Relaxed structures: Fd-3m Bi2Ir2O7(100) on Fm-3m Cu(110)

1 cell of Bi2Ir2O7(100) on 6 of Cu(110), with [01-1] along [001]; the film is strained by +3.9% and −2.1% in the plane and −0.7% along its normal. The learned potential PET-MAD placed the film on the substrate, for up to three pairs of terminations. DFT then relaxed up to 6 Å on each side of the interface, with the rest of the substrate held and the rest of the film rigid, and the same atoms of each slab alone.

The interface (10 Bi, 60 Cu, 10 Ir and 35 O atoms), relaxed in r2SCAN+rVV10:
115
Lattice="0 7.1388 0 -7.5718 0 0 0 0 38.4" pbc="T T F"
Cu -6.306 1.783 6.854
Cu -3.782 1.783 6.854
Cu -1.258 1.783 6.854
Cu -6.306 5.352 6.854
Cu -3.782 5.352 6.854
Cu -1.258 5.352 6.854
Cu -7.568 3.568 7.989
Cu -5.044 3.568 7.989
Cu -2.52 3.568 7.989
Cu -7.568 7.137 7.989
Cu -5.044 7.137 7.989
Cu -2.52 7.137 7.989
Cu -6.305 1.785 9.287
Cu -3.781 1.785 9.287
Cu -1.257 1.785 9.287
Cu -6.305 5.354 9.287
Cu -3.781 5.354 9.287
Cu -1.257 5.354 9.287
Cu -7.57 0 10.522
Cu -5.046 0 10.522
Cu -2.523 0 10.522
Cu -7.57 3.569 10.522
Cu -5.046 3.569 10.522
Cu -2.523 3.569 10.522
Cu -6.31 1.785 11.76
Cu -3.786 1.785 11.76
Cu -1.262 1.785 11.76
Cu -6.31 5.354 11.76
Cu -3.786 5.354 11.76
Cu -1.262 5.354 11.76
Cu -7.566 0.001 13.04
Cu -5.056 0.007 13.026
Cu -7.57 3.567 13.03
Cu -5.056 3.562 13.025
Cu -2.524 3.568 13.031
Cu -2.527 7.134 13.035
Cu -6.318 1.789 14.301
Cu -3.794 1.786 14.299
Cu -1.268 1.78 14.269
Cu -6.308 5.353 14.281
Cu -3.794 5.352 14.272
Cu -1.257 5.357 14.283
Cu -5.066 0.006 15.525
Cu -7.56 3.565 15.541
Cu -2.524 3.567 15.529
Cu -2.533 0.005 15.562
Cu -0.004 0.028 15.569
Cu -5.064 3.563 15.552
Cu -3.795 5.318 16.725
Cu -3.774 1.752 16.809
Cu -1.286 1.792 16.754
Cu -6.365 5.392 16.764
Cu -1.303 5.413 16.779
Cu -6.265 1.836 16.86
Cu -2.688 3.551 18.02
Cu -0.222 3.578 17.975
Cu -4.902 7.065 17.984
Cu -0.005 0.134 18.073
Cu -2.591 5.864 18.721
Ir -2.378 1.228 18.95
Cu -4.815 1.978 18.984
Bi -5.428 4.711 19.285
O -0.061 4.496 19.666
O -0.44 1.037 19.801
O -5.524 6.671 20.342
O -2.558 6.834 20.408
O -2.489 2.557 20.459
O -5.585 2.7 20.512
O -3.949 4.687 20.951
Bi -0.367 2.893 21.319
Bi -0.335 6.462 21.346
Ir -4.008 2.91 21.748
Ir -4.035 6.485 21.704
O -4.035 1.121 22.542
O -0.213 1.04 22.691
O -2.425 3.196 22.922
O -5.563 6.168 22.921
O -2.445 6.199 22.905
O -5.523 3.224 22.97
O -0.227 4.711 23.426
Bi -5.923 1.11 24.114
Bi -2.088 1.095 24.159
Ir -5.921 4.702 24.191
Ir -2.095 4.699 24.18
O -4.018 4.693 24.948
O -4.016 1.128 25.361
O -6.253 3.227 25.458
O -1.784 3.231 25.458
O -6.248 6.172 25.458
O -1.789 6.171 25.462
O -0.231 1.131 25.862
Ir -0.231 2.946 26.699
Bi -4.018 2.985 26.718
Ir -0.229 6.486 26.703
Bi -4.015 6.48 26.807
O -0.232 4.716 27.538
O -6.245 2.647 27.948
O -1.791 2.643 27.945
O -6.228 6.86 27.894
O -1.806 6.86 27.895
O -4.017 4.655 28.207
O -4.019 1.124 28.471
Ir -5.941 1.17 29.197
Ir -2.096 1.171 29.196
Bi -5.95 4.611 29.539
Bi -2.093 4.615 29.537
O -0.234 1.23 29.865
O -5.79 2.623 30.575
O -2.251 2.625 30.574
O -5.694 6.981 30.606
O -2.356 6.98 30.599
O -0.233 4.462 30.904
O -4.016 4.914 30.969
Ir -4.023 6.737 31.347
Bi -0.236 2.499 31.6

The strained slab of Fd-3m Bi2Ir2O7(100) alone (10 Bi, 10 Ir and 35 O atoms), relaxed in r2SCAN+rVV10:
55
Lattice="0 7.1388 0 -7.5718 0 0 0 0 25.6" pbc="T T F"
Bi -5.486 4.683 6.622
Ir -2.276 1.12 7.077
O -0.426 1.116 7.194
O -7.468 4.682 7.283
O -2.83 2.736 7.59
O -2.802 6.633 7.605
O -5.624 2.732 7.761
O -5.621 6.633 7.758
O -4.155 4.683 8.308
Bi -0.003 2.946 8.784
Bi -0.014 6.424 8.77
Ir -4.111 2.918 9.084
Ir -4.105 6.449 9.083
O -4.061 1.113 9.9
O -0.143 1.11 10.185
O -5.616 3.198 10.307
O -2.557 3.192 10.315
O -5.62 6.169 10.294
O -2.55 6.182 10.315
O -0.232 4.693 10.758
Bi -2.15 1.104 11.445
Bi -5.986 1.101 11.601
Ir -5.939 4.687 11.575
Ir -2.129 4.688 11.555
O -4.008 4.678 12.333
O -4.006 1.113 12.746
O -6.243 3.212 12.843
O -1.775 3.216 12.843
O -6.238 6.157 12.843
O -1.779 6.156 12.847
O -0.222 1.117 13.247
Ir -0.221 2.931 14.084
Bi -4.008 2.97 14.102
Ir -0.219 6.471 14.088
Bi -4.006 6.465 14.191
O -0.222 4.702 14.923
O -6.235 2.632 15.332
O -1.781 2.628 15.33
O -6.218 6.845 15.279
O -1.797 6.845 15.28
O -4.007 4.64 15.592
O -4.009 1.109 15.856
Ir -5.931 1.155 16.581
Ir -2.086 1.156 16.58
Bi -5.94 4.596 16.924
Bi -2.083 4.6 16.922
O -0.224 1.215 17.25
O -5.78 2.608 17.959
O -2.241 2.61 17.959
O -5.684 6.966 17.991
O -2.346 6.965 17.984
O -0.223 4.447 18.288
O -4.006 4.899 18.354
Ir -4.013 6.722 18.732
Bi -0.227 2.484 18.984
